Relaxed point defects in Cu2ZnGeTe2S2 (C2)

Each is one defect in a periodic cell, named by the atoms that it adds and removes. Nearby atoms may have rearranged, and its site needn't be the most stable one. Unless it was free, the lattice is the bulk crystal's, which may come from another functional.

One S vacancy (Cu12Ge6S11Te12Zn6, charge -2), loosely relaxed in r2SCAN:
47
Lattice="3.8003 -8.4731 5.0933 3.8003 8.4731 5.0933 -4.9546 0 10.1433" pbc="T T T"
S 0.586 -1.402 1.891
Cu 1.39 -2.747 3.525
Cu 1.719 2.395 4.017
Te -0.527 1.418 4.394
Zn 3.624 -5.052 5.47
Te 1.827 -1.466 5.686
Te 1.76 4.225 5.691
Cu -0.05 0.04 6.554
S -1.689 -1.494 6.805
S 4.42 1.409 6.991
Ge 2.688 -3.384 7.382
Ge 2.532 8.298 7.542
Ge 2.521 2.595 7.614
Ge -3.512 -0.17 7.875
S 0.641 -4.261 8.194
S 0.579 1.427 8.216
Cu -1.06 -2.806 8.524
Cu 5.049 -0.006 8.628
Cu -1.184 2.832 8.633
Te 3.195 -1.579 9.403
Te 3.366 4.138 9.52
Te -3.211 1.834 9.884
Zn 1.193 -5.463 10.117
Zn 1.276 0.107 10.073
Zn 1.45 5.842 10.055
Te -0.789 -1.441 10.696
Te 5.549 1.396 10.741
Te -0.509 4.17 10.737
Cu 3.603 -2.782 11.631
Cu -2.652 0.063 11.628
Cu 3.645 2.775 11.731
S 1.877 -4.236 12.057
S 1.945 1.309 12.072
Ge 0.005 -3.025 12.668
Ge 0.15 2.58 12.713
S -1.846 -4.195 13.321
S 4.496 -1.426 13.252
S -1.619 1.223 13.323
Cu 2.769 -0.01 13.76
Te 0.839 4.208 14.619
Te 0.897 -1.551 14.656
Zn -1.178 5.829 15.193
Zn -1.087 0.048 15.306
Te 3.139 1.322 15.946
Cu 1.848 -2.568 16.761
Cu 1.23 2.827 16.787
S 1.944 -1.313 18.516

One Te vacancy (Cu12Ge6S12Te11Zn6, charge -2), loosely relaxed in r2SCAN:
47
Lattice="3.8003 -8.4731 5.0933 3.8003 8.4731 5.0933 -4.9546 0 10.1433" pbc="T T T"
S 0.572 -1.457 1.801
Ge -1.008 0.009 2.865
Cu 1.813 2.983 3.445
Cu 1.418 -2.793 3.47
Zn 3.791 -5.538 5.147
Zn 3.783 0.23 5.127
Zn 3.665 5.775 5.088
Te 1.508 -0.889 5.237
Te 1.669 4.078 5.684
S 4.509 -4.371 7.017
S -1.867 -1.432 6.975
S 4.489 1.434 7.022
Cu -0.032 -0.212 7.054
Ge 2.4 -3.051 7.273
Ge 2.605 2.618 7.637
S 0.572 -4.384 8.307
S 0.721 1.428 8.327
Cu -1.052 -2.814 8.612
Cu 5.191 -0.018 8.649
Cu -1.058 2.84 8.62
Te 3.267 -1.54 9.418
Te -2.924 1.349 9.525
Te 3.4 4.186 9.58
Zn 1.388 5.853 10.03
Zn 1.411 0.1 10.181
Zn 0.923 -5.15 10.363
Te -0.583 4.212 10.727
Te -0.667 -1.464 10.783
Te 5.676 1.292 10.814
Cu 3.689 -2.737 11.67
Cu -2.612 -0.034 11.683
Cu 3.76 2.719 11.7
S 1.991 1.351 12.093
S 1.933 -4.175 12.153
Ge 0.159 2.61 12.639
Ge 0.059 8.219 12.746
Ge 0.035 -2.984 12.774
S -1.678 1.364 13.24
S -1.783 -4.242 13.345
S 4.571 -1.397 13.276
Cu 2.758 -0.09 13.677
Te 0.789 4.198 14.613
Te 0.822 -1.463 14.71
Te 3.19 1.294 15.842
Cu 1.275 -2.944 16.81
Cu 1.314 2.843 16.759
S 1.969 -1.461 18.379

One Te vacancy (Cu12Ge6S12Te11Zn6, charge -1, atomic moments summing to 0.7 μB), loosely relaxed in r2SCAN:
47
Lattice="3.8003 -8.4731 5.0933 3.8003 8.4731 5.0933 -4.9546 0 10.1433" pbc="T T T"
S 0.585 -1.435 1.855
Ge -1.018 0.004 2.913
Cu 1.75 3.049 3.419
Cu 1.409 -2.826 3.451
Zn 3.752 -5.537 5.089
Zn 3.791 0.218 5.094
Zn 3.705 5.812 5.108
Te 1.708 -1.271 5.496
Te 1.693 4.11 5.682
S -1.875 -1.434 6.941
S 4.451 -4.308 6.968
Cu -0.012 -0.255 7.003
S 4.474 1.416 7.008
Ge 2.496 -3.026 7.524
Ge 2.598 2.61 7.615
S 0.591 -4.338 8.248
S 0.71 1.412 8.267
Cu -1.069 -2.806 8.591
Cu 5.25 0.017 8.646
Cu -1.066 2.821 8.593
Te 3.331 -1.454 9.53
Te -2.941 1.355 9.518
Te 3.364 4.168 9.553
Zn 1.345 5.818 10.039
Zn 1.369 0.146 10.177
Zn 0.945 -5.152 10.318
Te -0.635 4.183 10.726
Te -0.673 -1.461 10.763
Te 5.676 1.29 10.856
Cu 3.708 -2.757 11.719
Cu -2.607 -0.027 11.673
Cu 3.744 2.731 11.669
S 1.943 -4.185 12.123
S 1.963 1.38 12.088
Ge 0.046 -2.991 12.747
Ge 0.11 2.611 12.663
Ge 0.074 8.241 12.716
S -1.78 -4.254 13.305
S 4.574 -1.385 13.3
S -1.771 1.376 13.266
Cu 2.761 -0.064 13.653
Te 0.79 4.206 14.608
Te 0.836 -1.451 14.666
Te 3.184 1.314 15.81
Cu 1.295 2.827 16.734
Cu 1.247 -2.907 16.784
S 1.998 -1.445 18.371

One Cu vacancy (Cu11Ge6S12Te12Zn6, charge -1), loosely relaxed in r2SCAN:
47
Lattice="3.8003 -8.4731 5.0933 3.8003 8.4731 5.0933 -4.9546 0 10.1433" pbc="T T T"
S 0.569 -1.435 1.898
Cu 1.409 -2.819 3.502
Cu 1.48 2.802 3.512
Te -0.464 1.35 4.426
Zn 3.774 5.819 5.099
Te 1.809 -1.453 5.671
Te 1.777 4.157 5.678
Cu -0.092 0.012 6.606
S 4.434 -4.252 7.01
S -1.851 -1.413 6.982
S 4.418 1.409 7.008
Ge 2.573 -3.027 7.612
Ge 2.546 2.606 7.631
Ge 2.559 8.214 7.606
S 0.696 -4.203 8.25
S 0.68 1.403 8.249
Cu 5.219 0.014 8.64
Cu -1.143 2.782 8.625
Cu -0.997 -2.713 8.688
Te 3.302 -1.451 9.557
Te -2.921 1.235 9.608
Te 3.334 4.18 9.557
Zn 1.335 -5.49 10.152
Zn 1.244 0.128 10.191
Zn 1.32 5.811 10.159
Te 5.601 1.368 10.799
Te -0.662 4.182 10.763
Te -0.812 -1.369 10.862
Cu 3.694 -2.829 11.704
Cu 3.717 2.843 11.735
S 1.944 -4.262 12.086
S 1.947 1.429 12.086
Ge 0.077 -3.02 12.655
Ge 0.098 2.646 12.738
Ge 0.1 8.282 12.71
S -1.758 -4.257 13.33
S 4.473 -1.427 13.332
S -1.707 1.427 13.274
Cu 2.721 0.01 13.7
Te 0.845 -1.481 14.626
Te 0.881 4.241 14.639
Zn -1.088 -5.538 15.218
Zn -1.137 0.203 15.18
Te 3.116 1.367 15.859
Cu 1.238 -2.835 16.783
Cu 1.215 2.844 16.788
S 2.02 -1.411 18.39

One Ge vacancy (Cu12Ge5S12Te12Zn6, charge -4), loosely relaxed in r2SCAN:
47
Lattice="3.8003 -8.4731 5.0933 3.8003 8.4731 5.0933 -4.9546 0 10.1433" pbc="T T T"
S 0.596 -1.411 1.921
Cu 1.457 2.823 3.483
Cu 1.48 -2.712 3.603
Te -0.481 1.403 4.477
Zn 3.649 0.076 5.118
Zn 3.697 5.822 5.098
Zn 3.854 -5.357 5.25
Te 1.711 4.19 5.706
Te 1.893 -1.585 5.832
Cu 0.01 -0.047 6.55
S 4.518 -4.22 7.039
S -1.812 -1.401 6.988
S 4.431 1.38 7.005
Ge 2.559 2.608 7.63
Ge 2.562 8.331 7.624
S 0.607 -4.22 8.214
S 0.684 1.378 8.243
Cu -1.103 -2.836 8.604
Cu -1.055 2.83 8.608
Cu 5.11 -0.028 8.709
Te 3.23 -1.581 9.418
Te -2.972 1.362 9.533
Te 3.408 4.195 9.552
Zn 1.287 -5.354 9.997
Zn 1.466 0.071 10.126
Zn 1.419 5.825 10.148
Te -0.604 4.221 10.74
Te -0.69 -1.46 10.773
Te 5.612 1.414 10.777
Cu 3.644 -2.71 11.648
Cu -2.577 -0.001 11.703
Cu 3.666 2.821 11.774
S 1.94 -4.238 12.074
S 1.92 1.386 12.062
Ge 0.082 -3.034 12.7
Ge 0.083 2.615 12.695
Ge 0.081 8.243 12.698
S -1.772 -4.245 13.323
S 4.526 -1.407 13.327
S -1.755 1.387 13.328
Cu 2.749 0.011 13.693
Te 0.858 -1.455 14.62
Te 0.766 4.212 14.656
Te 3.145 1.366 15.862
Cu 1.263 -2.824 16.794
Cu 1.227 2.818 16.792
S 1.974 -1.395 18.412

One Ge vacancy (Cu12Ge5S12Te12Zn6, charge -3, atomic moments summing to 0.8 μB), loosely relaxed in r2SCAN:
47
Lattice="3.8003 -8.4731 5.0933 3.8003 8.4731 5.0933 -4.9546 0 10.1433" pbc="T T T"
S 0.602 -1.402 1.937
Cu 1.459 2.809 3.474
Cu 1.473 -2.726 3.613
Te -0.474 1.409 4.484
Zn 3.676 0.086 5.14
Zn 3.718 5.825 5.102
Zn 3.846 -5.356 5.248
Te 1.727 4.181 5.692
Te 1.903 -1.577 5.872
Cu 0.017 -0.049 6.553
S -1.816 -1.399 6.984
S 4.436 1.402 7.02
S 4.502 -4.228 7.054
Ge 2.559 2.627 7.628
Ge 2.562 8.34 7.623
S 0.624 -4.228 8.201
S 0.678 1.402 8.231
Cu -1.099 -2.855 8.586
Cu -1.066 2.838 8.602
Cu 5.105 -0.037 8.707
Te 3.219 -1.576 9.382
Te -2.974 1.373 9.539
Te 3.393 4.184 9.562
Zn 1.287 -5.357 10.003
Zn 1.442 0.085 10.105
Zn 1.401 5.83 10.141
Te -0.614 4.213 10.747
Te -0.694 -1.467 10.762
Te 5.602 1.418 10.769
Cu 3.654 -2.727 11.64
Cu -2.566 -0.005 11.696
Cu 3.661 2.811 11.782
S 1.932 -4.232 12.065
S 1.918 1.373 12.056
Ge 0.082 -3.027 12.699
Ge 0.083 2.606 12.696
Ge 0.083 8.26 12.698
S -1.765 -4.237 13.331
S 4.52 -1.396 13.311
S -1.752 1.372 13.336
Cu 2.737 0.007 13.699
Te 0.861 -1.464 14.632
Te 0.779 4.205 14.651
Te 3.144 1.375 15.856
Cu 1.261 -2.846 16.812
Cu 1.234 2.826 16.798
S 1.981 -1.395 18.413

One interstitial S atom (Cu12Ge6S13Te12Zn6, charge -2), loosely relaxed in r2SCAN:
49
Lattice="3.8003 -8.4731 5.0933 3.8003 8.4731 5.0933 -4.9546 0 10.1433" pbc="T T T"
S 0.564 -1.431 2.023
Cu 1.431 -2.842 3.6
Cu 1.419 2.854 3.61
Te -0.459 1.38 4.52
Zn 3.712 5.912 5.113
Zn 3.671 -5.404 5.183
Te 2.072 -1.469 5.68
Te 1.801 4.221 5.765
Cu 0.284 0.051 6.56
S -1.275 -1.568 6.811
S 4.328 -4.205 7.145
S 4.507 1.477 7.09
Ge 2.524 -2.973 7.748
Ge 2.673 2.694 7.668
Ge 2.525 8.279 7.703
S 0.833 1.479 8.213
S 0.752 -4.287 8.35
Te -2.367 0.591 8.526
Cu -0.982 -2.886 8.576
Cu -0.866 2.975 8.573
Cu 4.957 0.091 8.789
Te 3.327 4.216 9.636
Te 3.135 -1.412 9.731
Zn 1.153 0.246 10.199
Zn 1.319 5.879 10.25
Zn 1.298 -5.546 10.28
S -3.25 1.778 10.442
Te -0.966 -1.26 10.642
Te -0.714 4.211 10.804
Te 5.504 1.4 10.892
Cu 3.67 -2.852 11.809
Cu 3.648 2.868 11.822
Cu -2.809 0.159 11.982
S 1.887 -4.24 12.141
S 1.87 1.462 12.094
Ge -0.235 7.53 12.141
Ge -0.007 -2.92 12.621
Ge 0.05 2.679 12.774
S -1.78 -4.256 13.365
S 4.469 -1.397 13.389
S -1.718 1.445 13.53
Cu 2.735 0.093 13.683
Te 0.961 -1.494 14.638
Te 0.815 4.34 14.652
Zn -0.911 0.182 15.342
Te 3.054 1.398 15.859
Cu 1.24 2.926 16.767
Cu 1.134 -2.828 16.879
S 1.635 -1.413 18.59

One interstitial Te atom (Cu12Ge6S12Te13Zn6, charge -2), loosely relaxed in r2SCAN:
49
Lattice="3.8003 -8.4731 5.0933 3.8003 8.4731 5.0933 -4.9546 0 10.1433" pbc="T T T"
Te 0.555 0.413 2.91
Cu 1.537 -3.009 3.48
Cu 0.488 2.917 3.728
Te -1.206 1.386 4.893
Zn 3.583 5.986 5.183
Te 1.665 -1.286 5.443
Te 1.708 4.102 5.612
Cu -0.142 0.038 6.772
Ge 2.366 7.618 6.79
S 4.357 1.471 6.942
S 4.333 -4.203 7.036
S -1.897 -1.442 7.011
Ge 2.484 -2.831 7.466
Ge 2.505 2.639 7.594
S 0.648 -4.094 8.134
S 0.739 1.4 8.342
Cu 5.267 0.126 8.51
Cu -1.135 -2.799 8.634
Cu -1.038 2.85 8.635
Te 3.491 -1.466 9.473
Te -2.861 1.321 9.55
Te 3.285 4.302 9.468
Zn 1.27 5.91 10.085
Zn 1.091 -5.047 10.19
Zn 1.64 0.22 10.18
Te -0.273 -1.473 10.677
Te 5.561 1.454 10.675
Te -0.613 4.196 10.786
S -3.428 -2.009 11.639
Cu -2.178 -0.096 11.607
Cu 3.771 2.979 11.617
Cu 3.689 -2.803 11.722
S 2.166 1.455 12.067
S 1.927 -4.164 12.179
Ge 0.339 2.655 12.687
Ge 0.078 8.309 12.675
Ge 0.114 -2.936 12.796
S -1.45 1.415 13.176
S 4.359 -1.343 13.333
S -1.597 -4.323 13.401
Cu 2.688 0.112 13.8
Te 0.782 4.249 14.652
Te 0.861 -1.421 14.758
Zn -1.145 0.248 15.143
Zn -1.069 -5.582 15.318
Te 2.984 1.496 15.921
Cu 1.226 -2.902 16.839
Cu 1.127 2.929 16.868
S 2.018 -1.376 18.365

One interstitial Te atom (Cu12Ge6S12Te13Zn6, charge -1, atomic moments summing to 0.8 μB), loosely relaxed in r2SCAN:
49
Lattice="3.8003 -8.4731 5.0933 3.8003 8.4731 5.0933 -4.9546 0 10.1433" pbc="T T T"
Te 0.374 0.123 3.029
Cu 1.58 -3.091 3.51
Cu 1.353 2.777 3.6
Te -0.649 1.762 5.023
Zn 3.72 0.239 5.051
Zn 3.726 5.996 5.118
Zn 3.853 -5.596 5.171
Te 1.718 -1.435 5.56
Te 1.801 4.235 5.683
Cu -0.081 -0.026 6.797
S -1.887 -1.385 6.937
S 4.362 1.485 6.94
S 4.406 -4.28 7.043
Ge 2.539 -2.975 7.546
Ge 2.532 2.665 7.619
S 0.645 -4.157 8.188
S 0.758 1.426 8.354
Cu 5.242 0.133 8.528
Cu -1.089 -2.747 8.568
Cu -1.052 2.858 8.618
Te 3.438 -1.447 9.469
Te -2.89 1.331 9.526
Te 3.278 4.312 9.487
Zn 1.262 5.932 10.043
Zn 1.082 -5.221 10.19
Zn 1.577 0.237 10.199
Te -0.349 -1.446 10.684
Te 5.473 1.495 10.694
Te -0.668 4.256 10.74
Cu -2.219 -0.006 11.617
Cu 3.656 2.994 11.642
Cu 3.616 -2.806 11.683
S -3.495 -1.903 11.765
Ge 5.985 -0.892 11.838
S 2.021 1.505 12.094
S 1.877 -4.178 12.156
Ge 0.192 2.736 12.67
Ge 0.08 8.318 12.661
Ge 0.071 -2.961 12.768
S -1.601 -4.398 13.35
S 4.24 -1.35 13.327
S -1.648 1.509 13.25
Cu 2.565 0.093 13.74
Te 0.817 4.28 14.611
Te 0.752 -1.404 14.712
Te 3.052 1.434 15.848
Cu 1.191 -2.85 16.808
Cu 1.167 2.892 16.762
S 2.012 -1.35 18.353

One interstitial Zn atom (Cu12Ge6S12Te12Zn7, charge +1, atomic moments summing to 0.7 μB), relaxed in r2SCAN:
49
Lattice="3.8003 -8.4731 5.0933 3.8003 8.4731 5.0933 -4.9546 0 10.1433" pbc="T T T"
Zn 0.472 1.407 1.817
S 0.722 -1.421 1.872
Cu 1.424 -2.766 3.533
Cu 1.464 2.817 3.581
Te -0.531 1.302 4.461
Zn 3.778 0.15 5.161
Te 1.776 -1.454 5.716
Te 1.823 4.21 5.692
Cu -0.084 0.01 6.681
S 4.425 -4.235 7.007
S -1.85 -1.4 6.991
S 4.436 1.418 7.03
Ge 2.558 -2.997 7.65
Ge 2.589 2.639 7.623
Ge 2.315 7.972 7.669
S 0.716 -4.221 8.236
S 0.733 1.441 8.239
Cu -1.034 -2.798 8.589
Cu 5.269 0.025 8.646
Cu -0.971 2.913 8.575
Te -2.925 1.436 9.485
Te 3.332 4.227 9.544
Te 3.376 -1.453 9.585
Zn 1.295 -5.486 10.124
Zn 1.401 0.216 10.145
Zn 1.29 5.753 10.228
Te -0.608 -1.407 10.703
Te 5.669 1.429 10.767
Te -0.693 4.141 10.809
Cu 3.653 -2.912 11.71
Cu -2.481 0.023 11.669
Cu 3.732 2.869 11.7
S 1.88 -4.274 12.05
S 2.008 1.411 12.093
Ge 0.088 -2.978 12.654
Ge 0.144 2.605 12.708
Ge 0.07 8.248 12.679
S -1.805 -4.162 13.202
S -1.706 1.386 13.356
S 4.178 -1.629 13.477
Cu 2.631 -0.007 13.747
Te 0.901 4.184 14.613
Te 0.776 -1.489 14.666
Zn -1.145 -5.281 15.065
Zn -1.086 5.808 15.225
Te 3.111 1.361 15.859
Cu 1.256 -2.839 16.813
Cu 1.222 2.822 16.759
S 2.033 -1.425 18.415

S in place of one Cu atom (Cu11Ge6S13Te12Zn6, charge +1), loosely relaxed in r2SCAN:
48
Lattice="3.8003 -8.4731 5.0933 3.8003 8.4731 5.0933 -4.9546 0 10.1433" pbc="T T T"
Cu 1.407 -2.812 3.55
Cu 1.501 2.849 3.498
Te -0.448 1.349 4.42
Te 1.819 -1.42 5.68
Te 1.751 4.127 5.707
Cu -0.095 0.035 6.599
S 4.462 -4.235 6.999
S -1.806 -1.413 6.988
S 4.459 1.409 7.003
S 4.092 6.821 6.978
Ge 2.614 -3.015 7.603
Ge 2.599 2.591 7.624
S 0.769 -4.219 8.237
S 0.768 1.36 8.255
Cu -0.907 -2.728 8.632
Cu 5.214 0.022 8.632
Cu -0.897 2.866 8.638
Te 3.406 -1.517 9.587
Te -2.907 1.339 9.566
Te 3.332 4.203 9.555
Zn 1.357 -5.509 10.139
Zn 1.432 0.135 10.192
Zn 1.315 5.836 10.168
Te -0.561 -1.423 10.779
Te 5.615 1.376 10.758
Te -0.647 4.215 10.801
Cu 3.784 2.879 11.718
Cu 3.636 -2.928 11.766
S -3.451 -0.009 11.809
S 1.914 -4.351 12.143
S 2.037 1.465 12.081
Ge 0.104 -3.005 12.675
Ge 0.226 2.694 12.728
Ge 0.122 8.239 12.663
Ge 6.139 -0.208 12.757
S -1.758 -4.213 13.303
S -1.599 1.551 13.321
S 4.347 -1.449 13.366
Cu 2.672 0.054 13.736
Te 0.837 -1.474 14.637
Te 0.975 4.262 14.644
Zn -1.219 5.615 14.998
Zn -1.135 -5.444 15.224
Zn -1.126 0.208 15.178
Te 3.132 1.386 15.879
Cu 1.241 -2.8 16.784
Cu 1.228 2.859 16.795
S 2.026 -1.381 18.385

Te in place of one Cu atom (Cu11Ge6S12Te13Zn6, charge +3), loosely relaxed in r2SCAN:
48
Lattice="3.8003 -8.4731 5.0933 3.8003 8.4731 5.0933 -4.9546 0 10.1433" pbc="T T T"
Cu 1.441 -2.711 3.548
Cu 1.423 2.79 3.467
Te -0.423 1.254 4.354
Te 1.808 -1.398 5.729
Te 1.661 4.101 5.657
Cu -0.115 0.042 6.631
S 3.977 6.592 6.897
S 4.439 -4.23 6.999
S -1.856 -1.367 6.964
S 4.477 1.446 7.072
Ge 2.589 -3.016 7.625
Ge 2.608 2.658 7.605
Ge 2.392 8.153 7.587
S 0.748 1.446 8.212
S 0.715 -4.199 8.27
Cu -0.955 2.939 8.549
Cu -1.011 -2.746 8.561
Cu 5.185 0.027 8.688
Te -2.857 1.408 9.479
Te 3.304 -1.46 9.599
Te 3.361 4.202 9.594
Zn 1.336 -5.534 10.104
Zn 1.414 0.307 10.131
Zn 1.332 5.83 10.146
Te -0.625 -1.412 10.734
Te 5.63 1.371 10.794
Te -0.66 4.223 10.767
Cu 3.616 -2.889 11.728
Cu 3.797 2.885 11.748
S 1.866 -4.281 12.047
S 2.062 1.446 12.067
Te -2.825 -0.249 12.291
Ge 0.297 2.735 12.65
Ge 0.06 -3.042 12.727
Ge 0.075 8.277 12.686
S -1.796 -4.229 13.319
S 4.375 -1.468 13.341
S -1.513 1.647 13.523
Cu 2.703 0.033 13.712
Te 0.859 -1.467 14.62
Te 0.933 4.251 14.631
Zn -1.3 5.577 14.894
Zn -1.104 -5.487 15.228
Zn -1.05 0.176 15.352
Te 3.132 1.37 15.847
Cu 1.219 -2.813 16.771
Cu 1.261 2.844 16.794
S 1.968 -1.369 18.349

Te in place of one Cu atom (Cu11Ge6S12Te13Zn6, charge +1), loosely relaxed in r2SCAN:
48
Lattice="3.8003 -8.4731 5.0933 3.8003 8.4731 5.0933 -4.9546 0 10.1433" pbc="T T T"
Cu 1.4 -2.957 3.51
Cu 1.325 2.754 3.554
Te -0.533 1.27 4.466
Te 1.889 -1.483 5.616
Te 1.708 4.147 5.688
Cu -0.022 -0.087 6.589
S -1.845 -1.438 6.884
S 4.423 -4.278 7.003
S 4.14 6.759 6.953
S 4.505 1.443 7.118
Ge 2.573 -3.006 7.597
Ge 2.573 2.597 7.62
Ge 2.444 8.16 7.582
S 0.683 -4.158 8.245
S 0.695 1.392 8.18
Cu -1.095 2.8 8.514
Cu -1.006 -2.665 8.601
Cu 5.226 -0.015 8.7
Te -2.912 1.239 9.371
Te 3.293 -1.452 9.559
Te 3.304 4.137 9.581
Zn 1.303 -5.415 10.11
Zn 1.296 0.197 10.113
Zn 1.306 5.769 10.093
Te -0.694 4.162 10.689
Te -0.802 -1.304 10.841
Te 5.646 1.369 10.8
Cu 3.65 -2.837 11.69
Cu 3.78 2.847 11.756
S 1.882 -4.229 12.042
S 2.023 1.412 12.02
Ge 0.093 8.266 12.544
Ge 0.347 2.809 12.618
Ge 0.036 -3.004 12.678
Te -2.886 0.297 12.665
S -1.751 -4.288 13.303
S 4.403 -1.45 13.315
Cu 2.69 0.012 13.65
S -1.353 1.86 13.806
Te 0.896 -1.502 14.612
Te 0.962 4.309 14.636
Zn -1.24 5.722 15.006
Zn -1.039 -5.551 15.197
Zn -0.972 0.113 15.435
Te 3.13 1.387 15.729
Cu 1.276 2.837 16.747
Cu 1.222 -2.884 16.771
S 2.004 -1.397 18.293

Te in place of one Cu atom (Cu11Ge6S12Te13Zn6, charge +2, atomic moments summing to 0.7 μB), loosely relaxed in r2SCAN:
48
Lattice="3.8003 -8.4731 5.0933 3.8003 8.4731 5.0933 -4.9546 0 10.1433" pbc="T T T"
Cu 1.427 2.81 3.468
Cu 1.477 -2.746 3.562
Te -0.423 1.268 4.362
Zn 3.896 0.174 5.234
Te 1.668 4.109 5.659
Te 1.819 -1.428 5.761
Cu -0.099 0.043 6.61
S -1.847 -1.377 6.949
S 3.957 6.58 6.916
S 4.441 -4.237 6.988
S 4.474 1.464 7.081
Ge 2.592 -3.031 7.646
Ge 2.593 2.662 7.618
Ge 2.407 8.162 7.588
S 0.729 1.451 8.206
S 0.709 -4.199 8.29
Cu -1.013 2.901 8.543
Cu -1.025 -2.75 8.571
Cu 5.194 0.034 8.684
Te -2.882 1.371 9.442
Te 3.303 -1.442 9.588
Te 3.359 4.192 9.606
Zn 1.347 -5.526 10.126
Zn 1.402 0.31 10.117
Zn 1.334 5.824 10.14
Te -0.648 -1.395 10.741
Te -0.666 4.215 10.739
Te 5.632 1.376 10.794
Cu 3.651 -2.847 11.714
Cu 3.792 2.879 11.764
S 1.893 -4.245 12.034
S 2.043 1.443 12.061
Te -2.792 -0.303 12.395
Ge 0.282 2.743 12.64
Ge 0.071 -3.038 12.714
Ge 0.084 8.284 12.651
S -1.778 -4.241 13.31
S 4.378 -1.452 13.344
S -1.511 1.664 13.55
Cu 2.693 0.032 13.7
Te 0.849 -1.462 14.613
Te 0.913 4.254 14.628
Zn -1.304 5.612 14.9
Zn -1.085 -5.513 15.213
Te 3.131 1.375 15.819
Cu 1.224 -2.82 16.76
Cu 1.266 2.848 16.778
S 1.974 -1.362 18.324

Te in place of one Zn atom (Cu12Ge6S12Te13Zn5, charge +2), loosely relaxed in r2SCAN:
48
Lattice="3.8003 -8.4731 5.0933 3.8003 8.4731 5.0933 -4.9546 0 10.1433" pbc="T T T"
S 0.618 -1.404 1.91
Cu 1.361 -2.846 3.48
Cu 1.531 2.654 3.716
Te -0.466 1.313 4.499
Te 1.85 -1.55 5.699
Te 1.827 4.17 5.755
Cu -0.043 -0.08 6.615
S -1.845 -1.418 7.008
S 4.362 1.33 7.033
S 4.56 -4.12 7.516
Ge 2.574 8.262 7.639
Ge 2.562 2.618 7.668
Ge 2.601 -2.948 7.805
S 0.687 1.39 8.194
S 0.756 -4.25 8.264
Cu -1.042 -2.896 8.537
Cu -1.082 2.764 8.595
Cu 5.22 -0.006 8.668
Te -2.983 1.378 9.573
Te 3.331 4.163 9.609
Te 3.338 -1.364 9.748
Zn 1.329 -5.515 10.165
Zn 1.328 0.271 10.158
Zn 1.33 5.82 10.164
Te -0.686 -1.353 10.574
Te -0.678 4.169 10.727
Te 5.636 1.362 10.763
Cu -2.574 -0.008 11.665
Cu 3.737 2.741 11.739
Cu 3.701 -2.896 11.796
S 1.897 -4.24 12.066
S 1.957 1.388 12.131
Ge 0.053 -2.934 12.523
Ge 0.087 2.617 12.666
Ge 0.077 8.269 12.696
S -1.898 -4.112 12.809
S 4.497 -1.419 13.326
S -1.712 1.329 13.299
Cu 2.705 -0.067 13.718
Te 0.811 -1.546 14.627
Te 0.829 4.166 14.573
Te -1.151 -4.736 15.234
Zn -1.146 0.121 15.234
Zn -1.15 5.805 15.234
Te 3.119 1.324 15.834
Cu 1.119 2.656 16.619
Cu 1.294 -2.843 16.856
S 2.033 -1.397 18.421

Te in place of one Zn atom (Cu12Ge6S12Te13Zn5, charge +1, atomic moments summing to 0.7 μB), loosely relaxed in r2SCAN:
48
Lattice="3.8003 -8.4731 5.0933 3.8003 8.4731 5.0933 -4.9546 0 10.1433" pbc="T T T"
S 0.602 -1.398 1.907
Cu 1.362 -2.818 3.476
Cu 1.512 2.665 3.709
Te -0.476 1.301 4.494
Te 1.843 -1.551 5.714
Te 1.818 4.175 5.753
Cu -0.042 -0.074 6.621
S -1.834 -1.445 6.985
S 4.376 1.338 7.028
S 4.559 -4.104 7.507
Ge 2.536 8.235 7.649
Ge 2.565 2.614 7.656
Ge 2.588 -2.958 7.819
S 0.683 1.407 8.199
S 0.741 -4.26 8.274
Cu -1.037 -2.877 8.563
Cu -1.106 2.766 8.594
Cu 5.244 0.001 8.659
Te -3.004 1.358 9.544
Te 3.356 4.149 9.6
Te 3.336 -1.352 9.712
Zn 1.328 -5.529 10.167
Zn 1.332 0.278 10.16
Zn 1.334 5.771 10.172
Te -0.678 -1.343 10.602
Te -0.693 4.155 10.736
Te 5.637 1.331 10.802
Cu -2.59 -0.002 11.668
Cu 3.757 2.751 11.743
Cu 3.691 -2.874 11.767
S 1.906 -4.245 12.059
S 1.962 1.407 12.128
Ge 0.064 -2.933 12.514
Ge 0.08 2.607 12.676
Ge 0.103 8.245 12.684
S -1.898 -4.095 12.811
S -1.73 1.331 13.308
S 4.487 -1.46 13.362
Cu 2.712 -0.061 13.708
Te 0.82 -1.533 14.616
Te 0.83 4.172 14.574
Te -1.118 -4.696 15.212
Zn -1.15 0.114 15.24
Zn -1.152 5.803 15.237
Te 3.125 1.311 15.837
Cu 1.136 2.669 16.622
Cu 1.297 -2.817 16.854
S 2.048 -1.397 18.425

Cu in place of one S atom (Cu13Ge6S11Te12Zn6, charge +1), relaxed in r2SCAN:
48
Lattice="3.8003 -8.4731 5.0933 3.8003 8.4731 5.0933 -4.9546 0 10.1433" pbc="T T T"
S 0.623 -1.429 1.922
Cu 1.398 -2.767 3.573
Cu 1.587 2.608 3.81
Te -0.532 1.408 4.407
Zn 3.793 5.808 5.096
Zn 3.767 0.13 5.151
Te 1.795 -1.483 5.736
Te 1.762 4.229 5.71
Cu -0.042 -0.003 6.684
S -1.86 -1.321 6.961
S 4.408 1.445 7.011
Cu 3.304 -5.517 7.326
Ge 2.665 -3.249 7.53
Ge 2.556 2.647 7.641
Ge 2.529 8.166 7.63
S 0.7 1.435 8.25
S 0.606 -4.132 8.271
Cu -1.13 -2.705 8.572
Cu 5.146 0.02 8.613
Cu -1.063 2.836 8.571
Te 3.302 -1.518 9.479
Te -2.945 1.416 9.582
Te 3.351 4.188 9.585
Zn 1.204 -5.387 10.148
Zn 1.348 0.143 10.144
Zn 1.331 5.801 10.19
Te -0.682 -1.446 10.769
Te -0.655 4.128 10.772
Te 5.543 1.354 10.852
Cu 3.641 -2.777 11.688
Cu -2.589 -0.029 11.681
Cu 3.673 2.882 11.791
S 1.925 -4.231 12.083
S 1.958 1.378 12.095
Ge 0.078 -3.021 12.693
Ge 0.122 2.591 12.729
Ge 0.093 8.362 12.712
S -1.828 -4.188 13.26
S -1.706 1.316 13.304
S 4.456 -1.462 13.354
Cu 2.716 -0.031 13.721
Te 0.839 4.228 14.612
Te 0.817 -1.493 14.676
Zn -1.229 -5.547 15
Te 3.083 1.387 15.847
Cu 1.74 -2.54 16.739
Cu 1.196 2.857 16.755
S 2.039 -1.287 18.499
